Relaxed point defects in Sc5Ti4N7 (C2/m)

Each is one defect in a periodic cell, named by the atoms that it adds and removes. Nearby atoms may have rearranged, and its site needn't be the most stable one. Unless it was free, the lattice is the bulk crystal's, which may come from another functional.

O in place of one N atom (N34OSc25Ti20), relaxed in r2SCAN:
80
Lattice="5.247 7.8436 0.0309 5.247 -7.8436 0.0309 -5.0507 0 -11.6617" pbc="T T T"
Sc -1.245 -3.134 -10.995
Sc 3.978 -1.592 -10.954
Sc -1.246 0 -10.996
Sc 3.978 1.592 -10.954
Sc -1.245 3.134 -10.995
N 2.581 -3.133 -10.211
N -2.678 -1.563 -10.244
N 2.591 0 -10.215
N -2.678 1.563 -10.244
N 2.581 3.133 -10.211
Sc 1.11 -4.706 -9.613
Sc 1.105 -1.568 -9.613
Sc -4.119 0 -9.601
Sc 1.105 1.568 -9.613
Sc 1.11 4.706 -9.613
N -0.382 -3.137 -8.961
N -0.382 0 -8.962
N -0.382 3.137 -8.961
N 4.868 -1.564 -8.94
N 4.868 1.564 -8.94
Ti 3.594 -3.138 -8.411
Ti -1.656 -1.568 -8.443
Ti 3.595 0 -8.415
Ti -1.656 1.568 -8.443
Ti 3.594 3.138 -8.411
Ti 0.226 -3.137 -6.974
Ti 0.227 0 -6.975
Ti 0.226 3.137 -6.974
Ti 5.473 -1.566 -6.943
Ti 5.473 1.566 -6.943
N -1.036 -1.569 -6.47
N -1.036 1.569 -6.47
N 4.211 -3.138 -6.439
N 4.208 0 -6.437
N 4.211 3.138 -6.439
Sc 2.722 -4.706 -5.8
Sc 2.722 -1.568 -5.8
Sc -2.525 0 -5.831
Sc 2.722 1.568 -5.8
Sc 2.722 4.706 -5.8
N 1.232 -3.138 -5.161
N 1.235 0 -5.163
N 1.232 3.138 -5.161
N 6.48 -1.569 -5.13
N 6.48 1.569 -5.13
Ti -0.03 -1.566 -4.656
Ti -0.03 1.566 -4.656
Ti 5.218 -3.137 -4.626
Ti 5.216 0 -4.624
Ti 5.218 3.137 -4.626
Ti 1.849 -3.138 -3.189
Ti 7.099 -1.568 -3.157
Ti 1.848 0 -3.185
Ti 7.099 1.568 -3.157
Ti 1.849 3.138 -3.189
N 0.575 -1.564 -2.66
N 0.575 1.564 -2.66
N 5.826 -3.137 -2.639
N 5.825 0 -2.638
N 5.826 3.137 -2.639
Sc 4.333 -4.706 -1.987
Sc 4.338 -1.568 -1.987
Sc 9.563 0 -1.999
Sc 4.338 1.568 -1.987
Sc 4.333 4.706 -1.987
N 2.863 -3.133 -1.389
N 8.122 -1.563 -1.356
N 2.852 0 -1.385
N 8.122 1.563 -1.356
N 2.863 3.133 -1.389
Sc 6.688 -3.134 -0.605
Sc 1.466 -1.592 -0.646
Sc 6.689 0 -0.604
Sc 1.466 1.592 -0.646
Sc 6.688 3.134 -0.605
N 5.247 -4.723 0.031
N 5.247 -1.571 0.031
O 0 0 0
N 5.247 1.571 0.031
N 5.247 4.723 0.031
